Relaxed point defects in Ba2ZrS2Se2 (Pbam)

Each is one defect in a periodic cell, named by the atoms that it adds and removes. Nearby atoms may have rearranged, and its site needn't be the most stable one. Unless it was free, the lattice is the bulk crystal's, which may come from another functional.

Se in place of one Ba atom (Ba15S16Se17Zr8, charge +2), loosely relaxed in r2SCAN:
56
Lattice="-7.7099 0 8.2628 -7.7099 0 -8.2628 0 -13.1876 0" pbc="T T T"
S -5.987 -12.211 -6.152
Se -6.621 -10.095 -6.183
Ba -8.236 -4.656 -6.209
S -9.281 -0.418 -6.181
Se -4.963 -9.158 -4.293
Se -6.773 -2.414 -4.293
Se -8.451 -10.642 -4.195
Zr -4.026 -6.448 -4.2
Se -10.63 -4.154 -4.195
Zr -7.913 -0.092 -3.998
S -5.556 -5.876 -2.27
Ba -7.264 -8.525 -2.194
S -6.091 -12.703 -2.068
Ba -11.074 -10.982 -2.061
Ba -3.367 -10.949 -2.063
S -2.412 -7.214 -2.105
S -13.222 -5.895 -2.064
Ba -8.297 -4.258 -2.098
Ba -12.22 -2.349 -2.076
Ba -4.496 -2.342 -2.077
S -9.398 -0.608 -2.094
S -10.102 -7.208 -1.975
Se -8.572 -10.66 -0.174
Se -4.912 -9.061 -0.112
Zr -7.57 -13.106 -0.015
Se -2.953 -4.164 0.047
Se -10.612 -4.117 0.027
Se -0.749 -10.684 0.069
Zr -3.74 -6.691 0.089
Zr -11.488 -6.582 0.078
Se -14.524 -2.428 0.132
Se -6.807 -2.441 0.058
Se -12.683 -9.185 0.157
S -6.042 -12.484 2.026
S -9.977 -7.261 2.028
S -2.33 -7.323 2.046
S -13.134 -5.993 2.032
Ba -8.195 -4.5 2.042
Ba -11.988 -2.146 2.039
S -9.284 -0.448 2.044
Ba -10.722 -10.811 2.062
Ba -3.2 -10.685 2.065
Ba -7.141 -8.846 2.071
S -5.497 -6.082 2.088
Ba -4.3 -2.085 2.05
Zr -7.638 -13.139 3.947
Zr -4.036 -6.56 4.134
Se -10.584 -4.096 4.069
Se -6.813 -2.45 4.05
Se -8.554 -10.677 4.301
Se -4.877 -9.076 4.252
S -6.1 -12.716 6.174
Ba -8.303 -4.305 6.222
S -9.423 -0.607 6.154
Ba -7.264 -8.539 6.326
Zr -7.845 -0.084 7.935

Se in place of one Ba atom (Ba15S16Se17Zr8, charge -4), relaxed in r2SCAN:
56
Lattice="-7.7099 0 8.2628 -7.7099 0 -8.2628 0 -13.1876 0" pbc="T T T"
Zr -7.7 -0.044 -8.205
S -6.049 -12.752 -6.195
Ba -8.164 -4.813 -6.201
S -9.341 -0.571 -6.202
Se -7.73 -7.908 -6.129
Se -4.574 -9.037 -4.238
Se -10.626 -4.141 -4.21
Se -6.846 -2.585 -4.187
Zr -7.713 -0.053 -4.18
Se -8.711 -10.89 -4.134
Ba -7.198 -8.622 -2.633
S -5.454 -5.913 -2.248
S -6.068 -12.729 -2.126
Ba -3.332 -11.019 -2.093
S -9.945 -7.133 -2.119
Ba -8.253 -4.449 -2.116
Ba -4.44 -2.344 -2.093
Ba -11.045 -11 -2.039
S -2.222 -7.122 -2.011
Ba -12.15 -2.341 -2.05
S -9.341 -0.665 -1.989
S -13.181 -5.908 -1.885
Se -4.971 -9.065 -0.179
Se -8.56 -10.698 -0.112
Se -0.991 -10.874 0.013
Zr -11.493 -6.57 -0.014
Se -10.485 -4.039 -0.042
Se -14.554 -2.576 0.047
Se -6.74 -2.493 0.004
Zr -7.731 -0.012 -0.033
Se -12.317 -9.038 0.113
Se -2.916 -4.134 0.073
Zr -3.883 -6.643 0.182
S -6.069 -12.583 2.065
Ba -10.962 -11.023 2.066
Ba -3.308 -10.709 2.071
Ba -7.188 -8.811 2.055
S -2.473 -7.383 2.073
S -9.781 -7.101 2.052
S -5.637 -6 2.05
S -12.818 -5.704 2.062
Ba -8.235 -4.357 2.067
Ba -12.14 -2.38 2.063
Ba -4.353 -2.136 2.063
S -9.298 -0.586 2.06
Zr -3.915 -6.634 3.923
Zr -11.503 -6.554 4.11
Se -6.74 -2.487 4.122
Se -8.56 -10.691 4.234
Se -10.483 -4.036 4.165
Zr -7.723 -0.004 4.165
Se -4.979 -9.063 4.298
S -9.335 -0.66 6.114
Ba -8.258 -4.437 6.241
S -6.066 -12.718 6.252
Ba -7.2 -8.631 6.714

Ba in place of one S atom (Ba17S15Se16Zr8, charge +2), loosely relaxed in r2SCAN:
56
Lattice="-7.7099 0 8.2628 -7.7099 0 -8.2628 0 -13.1876 0" pbc="T T T"
Ba -7.258 -8.468 -6.23
Ba -6.749 -12.621 -6.105
Ba -8.339 -4.038 -6.135
S -5.652 -5.765 -5.841
Se -4.89 -9.163 -4.275
Se -8.476 -10.953 -4.082
Se -10.666 -4.088 -4.121
Se -6.905 -1.808 -4.039
Zr -7.677 -12.944 -2.45
S -9.799 -7.222 -2.18
Ba -8.221 -4.326 -2.167
Ba -11.126 -11.069 -2.076
Ba -3.223 -10.802 -2.148
Ba -7.078 -8.69 -2.099
S -2.184 -7.303 -2.077
S -13.078 -6.065 -2.129
S -5.407 -5.981 -2.082
Ba -12.217 -2.25 -2.112
Ba -4.464 -2.366 -1.993
S -9.646 -0.699 -1.402
S -5.602 -12.691 -1.25
Zr -11.317 -6.74 -0.37
Se -8.426 -10.825 -0.268
Zr -3.703 -6.64 -0.211
Se -10.601 -4.248 -0.073
Se -0.696 -10.805 -0.029
Se -12.578 -9.084 0.007
Se -4.699 -9.064 -0.023
Se -2.869 -4.157 -0.021
Se -6.891 -2.596 0.069
Se -14.418 -2.207 0.094
Zr -7.725 -0.125 0.531
S -1.842 -0.651 1.278
Ba -3.231 -11.09 1.956
Ba -10.635 -10.562 1.952
Ba -7.027 -8.861 1.994
S -10.025 -7.307 1.967
S -2.215 -7.033 1.998
S -5.479 -6.045 2.022
Ba -4.468 -2.248 2.041
Ba -8.239 -4.622 2.065
Ba -12.001 -2.638 2.159
S -9.659 -0.409 2.188
S -5.957 -12.608 2.268
Zr -3.915 -6.546 3.855
Zr -7.765 -0.048 3.881
Zr -11.665 -6.596 4.016
Se -8.5 -10.644 4.117
Se -4.626 -9.081 4.052
Se -6.917 -2.572 4.102
Se -10.475 -4.272 4.25
S -9.687 -0.598 5.644
S -6.196 -12.693 6.065
Ba -7.063 -8.771 6.097
Ba -8.111 -4.507 6.313
Zr -8.211 -0.179 7.44

Ba in place of one S atom (Ba17S15Se16Zr8, charge +4), relaxed in r2SCAN:
56
Lattice="-7.7099 0 8.2628 -7.7099 0 -8.2628 0 -13.1876 0" pbc="T T T"
Ba -6.28 -12.001 -6.199
Ba -7.276 -8.325 -6.198
Ba -8.323 -4.228 -6.193
S -9.157 -0.505 -6.201
Se -4.923 -9.201 -4.269
Se -6.756 -2.23 -4.267
Se -8.479 -10.8 -4.188
Se -10.618 -4.082 -4.093
Zr -8.135 -0.161 -3.536
S -6.229 -12.697 -2.055
Ba -3.293 -10.832 -2.102
Ba -7.115 -8.711 -2.084
S -9.976 -7.275 -2.058
S -2.27 -7.279 -2.078
S -5.423 -5.999 -2.112
Ba -8.188 -4.449 -2.149
Ba -12.242 -2.316 -2.069
Ba -4.531 -2.325 -2.07
Ba -11.004 -10.837 -2.026
S -13.132 -6.008 -2.017
S -9.622 -0.596 -1.726
Se -8.437 -10.676 -0.107
Se -10.511 -4.237 -0.1
Se -4.729 -9.062 0.01
Zr -11.517 -6.645 -0.045
Zr -3.854 -6.563 0.005
Se -2.904 -4.081 -0.039
Se -6.878 -2.489 0.03
Se -0.769 -10.799 0.056
Se -12.636 -9.205 0.142
Se -14.465 -2.229 0.137
Zr -7.713 -0.002 0.188
S -6.071 -12.639 2.067
Ba -3.253 -11.014 2.068
Ba -10.514 -10.476 2.066
Ba -7.036 -8.729 2.064
S -9.961 -7.289 2.063
S -2.29 -7.063 2.064
S -5.429 -5.98 2.067
S -13.109 -5.846 2.067
Ba -8.206 -4.544 2.068
Ba -11.946 -2.662 2.068
Ba -4.406 -2.232 2.066
S -9.478 -0.399 2.066
Zr -7.712 -0.001 3.945
Se -4.729 -9.064 4.122
Zr -3.856 -6.564 4.122
Se -6.881 -2.49 4.103
Se -8.438 -10.677 4.239
Zr -11.522 -6.637 4.169
Se -10.503 -4.235 4.234
S -9.625 -0.593 5.857
S -6.229 -12.694 6.192
Ba -7.115 -8.713 6.213
Ba -8.181 -4.456 6.283
Zr -8.14 -0.159 7.669

Ba in place of one Se atom (Ba17S16Se15Zr8, charge +2), loosely relaxed in r2SCAN:
56
Lattice="-7.7099 0 8.2628 -7.7099 0 -8.2628 0 -13.1876 0" pbc="T T T"
Ba -7.181 -8.705 -6.24
Ba -8.241 -4.286 -6.213
S -9.712 -0.78 -6.096
S -5.514 -12.465 -5.346
Se -8.496 -10.643 -4.215
Se -4.828 -8.969 -4.172
Zr -3.96 -6.512 -4.195
Se -10.584 -4.128 -4.102
Se -6.92 -2.405 -4.103
Zr -7.397 -13.024 -3.766
Ba -3.363 -10.981 -2.173
Ba -12.038 -2.108 -2.239
Ba -10.709 -10.568 -2.098
S -2.188 -7.188 -2.077
S -5.394 -5.961 -2.064
Ba -8.245 -4.529 -2.08
Ba -7.07 -8.711 -2.035
S -13.173 -6.028 -1.995
Ba -4.552 -2.357 -2.03
S -9.371 -0.362 -2.046
S -9.989 -7.248 -1.903
S -6.041 -12.623 -1.79
Ba -13.645 -12.087 -0.072
Zr -3.683 -6.642 -0.082
Se -8.464 -10.614 0.044
Zr -11.495 -6.38 -0.035
Se -2.847 -4.106 -0.026
Se -10.655 -3.984 -0.016
Se -6.993 -2.551 -0.028
Se -14.441 -2.17 -0.023
Zr -1.057 -0.527 -0.019
Zr -7.93 -0.051 0.004
Se -1.019 -10.966 0.057
Se -4.691 -9.074 0.065
S -6.063 -12.725 1.766
S -10.045 -7.22 1.969
S -13.208 -5.989 2.015
Ba -4.604 -2.475 2.035
S -9.38 -0.419 2.031
Ba -7.116 -8.638 2.087
S -2.202 -7.113 2.078
S -5.431 -5.906 2.075
Ba -8.299 -4.455 2.082
Ba -10.736 -10.65 2.155
Ba -12.083 -2.133 2.228
Ba -3.439 -11.131 2.281
Zr -7.405 -13.062 3.779
Zr -3.915 -6.52 4.015
Se -8.459 -10.657 4.237
Se -4.825 -8.951 4.181
Se -10.6 -4.121 4.152
Se -6.929 -2.43 4.155
S -5.403 -12.467 5.201
S -9.65 -0.662 6.015
Ba -8.198 -4.384 6.221
Ba -7.145 -8.7 6.276

Ba in place of one Se atom (Ba17S16Se15Zr8, charge +4), relaxed in r2SCAN:
56
Lattice="-7.7099 0 8.2628 -7.7099 0 -8.2628 0 -13.1876 0" pbc="T T T"
Zr -7.654 -13.128 -8.096
S -6.082 -12.476 -6.301
Ba -8.447 -4.178 -6.229
S -9.345 -0.58 -6.202
Ba -7.295 -8.801 -5.996
S -5.906 -5.908 -5.451
Se -6.745 -2.361 -4.293
Se -4.565 -8.91 -4.174
Se -11.017 -4.191 -4.181
Se -8.859 -10.76 -4.015
Zr -7.896 -0.025 -4.016
S -8.789 -6.9 -3.703
Zr -4.119 -6.45 -3.487
Ba -8.42 -4.035 -2.276
Ba -6.862 -9.187 -2.163
Ba -12.32 -2.203 -2.154
Ba -4.546 -2.119 -2.162
S -9.447 -0.755 -2.159
S -6.245 -12.505 -2.082
Ba -3.319 -11.126 -2.086
Ba -11.215 -11.403 -2.026
S -2.244 -6.968 -2.01
S -5.796 -6.01 -1.811
Ba -10.122 -7.825 -1.239
Se -10.985 -4.631 -0.224
Se -8.812 -10.58 -0.099
Se -0.993 -10.71 0.026
Se -4.654 -9.108 -0.019
Zr -4.042 -6.509 0.016
Se -3.175 -3.981 -0.029
Se -14.545 -2.472 -0.035
Se -6.901 -2.38 -0.032
Zr -7.697 -13.09 0.119
S -12.72 -8.387 0.142
S -2.038 -7.114 1.4
Zr -11.803 -6.452 1.38
Ba -8.216 -4.514 1.906
Ba -12.092 -2.073 1.896
S -6.168 -12.441 1.969
Ba -11.055 -10.829 2.035
S -9.654 -7.364 2.015
S -5.46 -6.172 2.015
Ba -4.493 -2.011 2.003
S -9.414 -0.445 1.985
Ba -3.332 -11.025 2.09
Ba -6.937 -9.038 2.14
Zr -3.299 -6.679 3.455
Se -10.786 -4.227 3.838
Se -6.903 -2.474 3.983
Se -8.687 -10.696 4.154
Zr -7.958 -0.048 4.209
Se -4.515 -8.743 4.534
Ba -8.601 -4.054 6.124
S -9.459 -0.695 6.083
S -6.269 -12.629 6.157
Ba -7.325 -8.815 6.272

Ba in place of one Zr atom (Ba17S16Se16Zr7, charge -1, atomic moments summing to 0.6 μB), relaxed in r2SCAN:
56
Lattice="-7.7099 0 8.2628 -7.7099 0 -8.2628 0 -13.1876 0" pbc="T T T"
Ba -7.184 -8.747 -6.166
Ba -8.253 -4.41 -6.155
S -5.902 -12.597 -5.718
S -9.505 -0.625 -5.719
Se -8.614 -10.66 -4.108
Se -4.79 -9.056 -4.147
Zr -3.855 -6.596 -4.133
Se -10.638 -4.133 -4.117
Se -6.798 -2.544 -4.084
Zr -7.704 -0.006 -4.024
Ba -3.36 -11.042 -2.179
Ba -12.056 -2.122 -2.166
Ba -10.967 -10.959 -2.066
S -9.955 -7.199 -2.055
S -2.248 -7.163 -2.08
S -13.168 -6.055 -2.079
Ba -4.44 -2.21 -2.059
S -6.089 -12.616 -1.951
Ba -7.133 -8.79 -2.043
S -5.458 -6.01 -2.049
Ba -8.282 -4.428 -2.031
S -9.328 -0.563 -1.954
Se -8.613 -10.663 0.002
Se -1.19 -10.356 -0.005
Se -12.549 -9.111 0.004
Se -4.721 -9.072 -0.006
Zr -11.57 -6.623 -0.011
Zr -3.846 -6.57 0.008
Se -10.697 -4.12 0.002
Se -2.87 -4.082 -0.008
Se -14.227 -2.835 0.001
Se -6.805 -2.529 -0.006
Zr -7.709 -0.002 -0.001
S -9.329 -0.576 1.948
S -6.089 -12.629 1.951
Ba -7.135 -8.764 2.028
S -9.958 -7.181 2.045
Ba -8.284 -4.401 2.038
Ba -10.978 -10.981 2.057
S -2.25 -7.136 2.075
S -13.169 -6.028 2.076
S -5.462 -5.993 2.052
Ba -4.45 -2.233 2.06
Ba -3.361 -11.068 2.163
Ba -12.058 -2.149 2.174
Zr -7.714 -13.185 4.021
Se -8.619 -10.647 4.081
Se -4.779 -9.059 4.114
Zr -3.855 -6.596 4.13
Se -10.628 -4.137 4.142
Se -6.803 -2.531 4.104
S -5.912 -12.567 5.714
S -9.515 -0.595 5.715
Ba -7.165 -8.781 6.149
Ba -8.233 -4.444 6.164
Ba -7.708 -0.002 8.261

Zr in place of one S atom (Ba16S15Se16Zr9, charge +2), relaxed in r2SCAN:
56
Lattice="-7.7099 0 8.2628 -7.7099 0 -8.2628 0 -13.1876 0" pbc="T T T"
Zr -7.12 -11.631 -6.35
Ba -7.224 -8.21 -6.163
Ba -8.259 -4.326 -6.192
S -8.768 -0.329 -6.201
Se -8.445 -10.743 -4.18
Se -4.92 -9.124 -4.239
Zr -11.548 -6.594 -4.098
Se -10.598 -4.12 -4.126
Se -6.768 -2.475 -4.112
Zr -7.785 -0.153 -3.574
Ba -3.294 -10.901 -2.145
S -2.275 -7.248 -2.115
S -13.16 -6.026 -2.071
S -5.462 -6.017 -2.055
Ba -12.149 -2.276 -2.105
Ba -4.418 -2.259 -2.054
Ba -11.032 -10.974 -1.984
Ba -7.121 -8.746 -2.031
S -9.976 -7.231 -2.035
Ba -8.254 -4.434 -2.04
S -6.06 -12.653 -1.944
S -9.479 -0.601 -1.875
Se -8.527 -10.71 -0.032
Se -0.808 -10.683 -0.013
Se -4.714 -9.083 0.013
Zr -11.571 -6.608 0.003
Zr -3.936 -6.544 0.018
Se -10.649 -4.153 -0.007
Se -2.884 -4.105 -0.01
Se -14.455 -2.603 -0.041
Se -6.808 -2.509 0.018
Se -12.67 -9.136 0.118
Zr -7.638 -0.01 0.264
Ba -10.821 -10.855 2.049
Ba -8.293 -4.47 2.049
Ba -12.096 -2.153 2.038
S -9.345 -0.534 2.04
S -6.003 -12.663 2.103
Ba -3.295 -11.006 2.074
Ba -7.107 -8.785 2.058
S -9.984 -7.264 2.055
S -2.316 -7.112 2.073
S -5.483 -6 2.063
S -13.115 -5.837 2.053
Ba -4.453 -2.295 2.07
Se -8.538 -10.698 4.145
Se -4.713 -9.104 4.124
Zr -11.508 -6.638 4.143
Se -10.661 -4.153 4.113
Se -6.843 -2.546 4.101
Zr -7.74 -0.052 4.126
S -6.045 -12.678 6.017
S -9.466 -0.528 5.998
Ba -7.116 -8.732 6.14
Ba -8.272 -4.49 6.156
Zr -7.701 -0.25 7.837

Zr in place of one S atom (Ba16S15Se16Zr9, charge +4), loosely relaxed in r2SCAN:
56
Lattice="-7.7099 0 8.2628 -7.7099 0 -8.2628 0 -13.1876 0" pbc="T T T"
Ba -7.149 -8.503 -6.206
Ba -8.349 -4.25 -6.194
Zr -7.85 -0.063 -6.226
Se -8.273 -11.074 -4.448
Se -6.772 -1.933 -4.39
Se -4.783 -9.094 -4.215
Zr -11.504 -6.587 -4.14
Se -10.583 -4.097 -4.061
Zr -7.695 -13.142 -3.055
Ba -8.138 -4.595 -2.191
Ba -10.815 -10.637 -2.115
Ba -7.031 -8.875 -2.072
S -9.894 -7.318 -2.102
S -13.093 -6.08 -2.05
S -5.388 -6.075 -2.075
Ba -12.086 -2.161 -2.084
Ba -3.101 -10.623 -2.024
S -2.187 -7.325 -2.029
Ba -4.379 -2.164 -2.037
S -5.892 -12.448 -1.624
S -9.576 -0.381 -1.629
Se -10.488 -4.18 -0.175
Se -6.962 -2.458 -0.197
Se -2.878 -4.102 -0.063
Zr -11.488 -6.616 -0.031
Zr -3.807 -6.583 0.003
Se -8.531 -10.643 0.092
Se -12.478 -9.093 0.081
Se -4.751 -9.041 0.099
Zr -7.735 -13.161 0.316
Se -0.555 -11.072 0.283
Se -14.462 -1.951 0.254
S -2.291 -0.869 1.956
S -6.023 -12.81 2.071
Ba -3.405 -11.097 2.056
Ba -10.926 -10.97 2.071
Ba -7.163 -8.561 2.063
S -9.972 -7.163 2.07
S -2.196 -7.079 2.065
S -5.411 -5.9 2.073
S -13.123 -5.842 2.063
Ba -8.284 -4.406 2.083
Ba -11.958 -2.734 2.076
Ba -4.753 -2.675 2.081
S -9.43 -0.619 2.066
Zr -7.734 -13.14 3.846
Se -8.531 -10.628 4.034
Se -4.742 -9.043 4.024
Zr -11.484 -6.624 4.158
Se -10.497 -4.185 4.324
Se -6.972 -2.442 4.361
S -9.612 -0.359 5.729
S -5.892 -12.447 5.767
Ba -7.018 -8.887 6.194
Ba -8.136 -4.607 6.333
Zr -7.719 -13.173 7.176

Zr in place of one S atom (Ba16S15Se16Zr9, charge +6), relaxed in r2SCAN:
56
Lattice="-7.7099 0 8.2628 -7.7099 0 -8.2628 0 -13.1876 0" pbc="T T T"
Zr -6.599 -10.804 -6.184
Ba -7.458 -7.8 -6.223
Ba -8.426 -4.205 -6.189
S -5.855 -12.956 -6.138
Se -8.535 -10.861 -4.371
Se -5.148 -9.296 -4.428
Zr -3.888 -6.608 -4.125
Se -10.692 -4.18 -4.057
Se -6.914 -2.393 -4.091
Zr -7.54 -0.014 -3.448
S -5.552 -6.149 -2.153
Ba -3.257 -10.715 -2.135
Ba -7.212 -8.858 -2.088
S -2.402 -7.394 -2.115
Ba -8.267 -4.62 -2.104
Ba -12.094 -2.196 -2.071
Ba -4.392 -2.214 -2.052
Ba -10.962 -10.718 -1.998
S -10.11 -7.394 -2.002
S -13.268 -6.171 -1.965
S -9.375 -0.431 -1.952
S -5.935 -12.574 -1.8
Se -10.656 -4.24 -0.11
Se -2.971 -4.184 -0.068
Se -6.933 -2.575 -0.136
Se -8.502 -10.772 0.019
Se -4.907 -9.097 0.013
Zr -11.581 -6.626 -0.024
Zr -4.03 -6.613 -0.044
Se -14.625 -2.379 -0.021
Se -0.822 -10.886 0.245
Zr -7.707 -0.111 0.206
Se -12.856 -9.31 0.294
S -6.006 -12.867 2.056
Ba -10.733 -11.086 2.065
Ba -3.54 -10.932 2.066
Ba -7.282 -8.635 2.063
S -10.155 -7.295 2.07
S -2.555 -7.148 2.068
S -5.603 -5.923 2.073
S -13.169 -5.711 2.084
Ba -8.383 -4.412 2.066
Ba -4.736 -2.665 2.064
Ba -12.172 -2.595 2.072
S -9.357 -0.727 2.056
Zr -7.706 -0.108 3.903
Se -8.504 -10.774 4.106
Se -4.905 -9.096 4.118
Zr -4.063 -6.598 4.14
Se -10.643 -4.235 4.247
Se -6.925 -2.569 4.27
S -5.948 -12.567 5.929
S -9.386 -0.442 6.053
Ba -7.211 -8.875 6.216
Ba -8.252 -4.616 6.246
Zr -7.567 -0.021 7.556

Zr in place of one S atom (Ba16S15Se16Zr9, charge +3, atomic moments summing to 0.6 μB), loosely relaxed in r2SCAN:
56
Lattice="-7.7099 0 8.2628 -7.7099 0 -8.2628 0 -13.1876 0" pbc="T T T"
Ba -7.164 -8.519 -6.199
Ba -8.358 -4.189 -6.193
Zr -7.842 -0.073 -6.204
Se -8.268 -11.096 -4.428
Se -6.774 -1.919 -4.354
Se -4.782 -9.106 -4.224
Zr -11.501 -6.584 -4.141
Se -10.584 -4.102 -4.05
Zr -7.694 -13.148 -2.973
Ba -8.129 -4.592 -2.202
Ba -10.807 -10.65 -2.118
Ba -7.015 -8.92 -2.065
S -9.886 -7.315 -2.094
S -13.105 -6.107 -2.057
S -5.394 -6.104 -2.072
Ba -12.089 -2.116 -2.113
Ba -3.095 -10.644 -2.018
S -2.176 -7.316 -2.043
Ba -4.378 -2.111 -2.022
S -5.859 -12.411 -1.599
S -9.611 -0.371 -1.591
Se -10.515 -4.188 -0.187
Se -6.968 -2.467 -0.214
Se -2.876 -4.104 -0.082
Zr -11.498 -6.628 -0.033
Zr -3.805 -6.581 -0.001
Se -8.541 -10.616 0.101
Se -12.487 -9.104 0.091
Se -4.727 -9.038 0.11
Se -14.475 -1.923 0.223
Se -0.552 -11.093 0.284
Zr -7.74 -13.154 0.354
S -2.276 -0.906 2.024
S -5.962 -12.817 2.067
Ba -3.403 -11.138 2.063
Ba -10.932 -11.018 2.068
Ba -7.156 -8.568 2.063
S -9.956 -7.125 2.066
S -2.181 -7.043 2.066
S -13.134 -5.851 2.06
S -5.411 -5.903 2.067
Ba -8.282 -4.353 2.074
Ba -12.007 -2.726 2.072
Ba -4.761 -2.661 2.071
S -9.495 -0.651 2.065
Zr -7.742 -13.146 3.782
Se -8.54 -10.612 4.027
Se -4.726 -9.038 4.017
Zr -11.484 -6.637 4.154
Se -10.521 -4.191 4.325
Se -6.972 -2.464 4.351
S -5.859 -12.412 5.732
S -9.615 -0.364 5.715
Ba -7.011 -8.923 6.187
Ba -8.127 -4.594 6.329
Zr -7.696 -13.155 7.103

Zr in place of one S atom (Ba16S15Se16Zr9, charge +5, atomic moments summing to 0.6 μB), loosely relaxed in r2SCAN:
56
Lattice="-7.7099 0 8.2628 -7.7099 0 -8.2628 0 -13.1876 0" pbc="T T T"
Ba -7.139 -8.504 -6.199
Ba -8.347 -4.3 -6.194
Zr -7.914 -0.105 -6.213
Se -8.235 -11.157 -4.44
Se -6.804 -1.893 -4.392
Se -4.792 -9.092 -4.21
Zr -11.51 -6.588 -4.143
Se -10.573 -4.1 -4.075
Zr -7.658 -13.152 -2.945
Ba -8.144 -4.626 -2.183
Ba -10.806 -10.601 -2.109
Ba -7.023 -8.848 -2.061
S -9.898 -7.326 -2.101
S -13.087 -6.067 -2.057
S -5.377 -6.061 -2.07
Ba -12.056 -2.177 -2.098
Ba -3.093 -10.594 -2.028
S -2.189 -7.329 -2.034
Ba -4.347 -2.176 -2.028
S -5.863 -12.43 -1.567
S -9.583 -0.352 -1.598
Se -10.491 -4.176 -0.174
Se -6.977 -2.424 -0.249
Se -2.864 -4.102 -0.053
Zr -11.486 -6.618 -0.035
Zr -3.811 -6.582 0.004
Se -8.518 -10.64 0.091
Se -12.494 -9.088 0.076
Se -4.751 -9.039 0.1
Zr -7.747 -13.149 0.347
Se -0.513 -11.153 0.29
Se -14.497 -1.91 0.259
S -2.341 -0.886 1.994
S -6.008 -12.826 2.069
Ba -3.427 -11.08 2.059
Ba -10.935 -10.951 2.066
Ba -7.169 -8.545 2.062
S -9.975 -7.157 2.067
S -2.199 -7.103 2.067
S -5.412 -5.898 2.069
S -13.125 -5.84 2.063
Ba -8.285 -4.39 2.076
Ba -11.973 -2.76 2.075
Ba -4.79 -2.71 2.074
S -9.447 -0.628 2.066
Zr -7.748 -13.133 3.792
Se -8.522 -10.63 4.029
Se -4.748 -9.042 4.023
Zr -11.478 -6.627 4.158
Se -10.495 -4.183 4.317
Se -6.985 -2.413 4.398
S -5.872 -12.426 5.709
S -9.597 -0.338 5.718
Ba -7.017 -8.858 6.18
Ba -8.142 -4.631 6.321
Zr -7.668 -13.175 7.076

Zr in place of one Se atom (Ba16S16Se15Zr9, charge +4), loosely relaxed in r2SCAN:
56
Lattice="-7.7099 0 8.2628 -7.7099 0 -8.2628 0 -13.1876 0" pbc="T T T"
Ba -7.167 -8.928 -6.286
Ba -8.149 -4.465 -6.169
S -5.717 -12.279 -6.019
S -9.629 -0.633 -5.815
Se -8.546 -10.634 -4.158
Se -4.81 -8.995 -4.221
Zr -11.334 -6.634 -4.177
Se -6.867 -2.382 -4.201
Se -10.608 -4.14 -4.059
Zr -7.809 -13.15 -3.822
Ba -3.367 -10.954 -2.18
Ba -12.032 -1.989 -2.187
Ba -7.048 -8.606 -2.084
S -2.15 -7.19 -2.144
Ba -8.215 -4.414 -2.069
Ba -4.531 -2.402 -2.096
S -6.058 -12.643 -2.042
Ba -10.744 -10.626 -2.025
S -5.324 -5.864 -2.012
S -9.974 -7.204 -1.939
S -9.343 -0.381 -1.941
S -13.2 -6.214 -1.827
Zr -7.57 -13.086 0.001
Zr -14.291 -12.716 0.006
Se -0.976 -11.18 0.005
Se -8.381 -10.553 0.002
Se -4.621 -8.945 -0.002
Zr -3.848 -6.457 -0.04
Zr -11.53 -6.189 0.008
Se -10.614 -3.852 -0.005
Se -2.658 -3.87 -0.007
Se -6.895 -2.449 -0.008
Se -14.528 -2.174 -0.004
Zr -1.447 -0.875 -0.002
S -9.962 -7.22 1.934
S -13.146 -6.152 1.942
S -9.349 -0.4 1.931
S -6.063 -12.652 2.047
Ba -10.754 -10.653 2.019
S -5.299 -5.874 2.009
Ba -7.037 -8.606 2.073
S -2.115 -7.191 2.143
Ba -8.197 -4.412 2.064
Ba -4.534 -2.407 2.085
Ba -3.376 -10.964 2.182
Ba -12.041 -2.018 2.184
Zr -7.827 -13.163 3.82
Se -8.548 -10.643 4.133
Zr -11.359 -6.625 4.097
Se -10.587 -4.138 4.064
Se -4.812 -8.98 4.221
Se -6.861 -2.387 4.205
S -9.629 -0.624 5.807
S -5.706 -12.258 6.039
Ba -8.144 -4.485 6.172
Ba -7.193 -8.948 6.272

Zr in place of one Se atom (Ba16S16Se15Zr9, charge +6), loosely relaxed in r2SCAN:
56
Lattice="-7.7099 0 8.2628 -7.7099 0 -8.2628 0 -13.1876 0" pbc="T T T"
Ba -8.314 -4.398 -6.166
S -9.339 -0.561 -6.194
Ba -7.345 -8.406 -6.043
Se -8.449 -10.758 -4.262
Se -4.864 -9.105 -4.279
Se -6.805 -2.414 -4.187
Zr -11.554 -6.623 -4.09
Se -10.652 -4.169 -4.082
Zr -7.828 -0.088 -3.769
Ba -10.643 -10.768 -2.171
Ba -3.337 -10.944 -2.11
Ba -7.079 -8.739 -2.053
S -2.388 -7.16 -2.125
S -5.481 -5.998 -2.091
Ba -8.194 -4.452 -2.111
Ba -12.099 -2.263 -2.079
Ba -4.44 -2.295 -2.068
S -6.087 -12.646 -2.05
S -9.39 -0.524 -1.969
S -10.039 -7.313 -1.945
S -13.162 -5.992 -1.901
Zr -13.651 -11.172 -0.091
Zr -7.581 -13.183 0.009
Se -8.499 -10.68 -0.002
Se -0.645 -10.584 -0.03
Se -4.708 -9.081 -0.001
Zr -4 -6.521 0.004
Zr -11.459 -6.274 0.007
Se -2.923 -4.135 0.015
Se -10.475 -3.984 0.008
Se -14.467 -2.583 0.011
Se -6.838 -2.495 0.009
Zr -0.348 -0.434 -0.01
S -13.628 -12.567 1.747
S -13.158 -5.983 1.924
S -10.043 -7.32 1.956
S -9.389 -0.501 1.969
S -6.084 -12.622 2.059
Ba -3.316 -10.919 2.111
Ba -7.071 -8.778 2.062
S -2.371 -7.199 2.149
S -5.474 -6.041 2.118
Ba -8.176 -4.48 2.112
Ba -4.428 -2.253 2.074
Ba -12.083 -2.232 2.078
Ba -10.666 -10.735 2.164
Zr -7.829 -0.078 3.776
Zr -11.568 -6.605 4.102
Se -10.64 -4.159 4.071
Se -6.813 -2.419 4.171
Se -8.481 -10.759 4.26
Se -4.871 -9.128 4.328
Ba -7.394 -8.371 6.003
Ba -8.318 -4.377 6.178
S -9.366 -0.589 6.197
S -5.981 -12.64 6.398
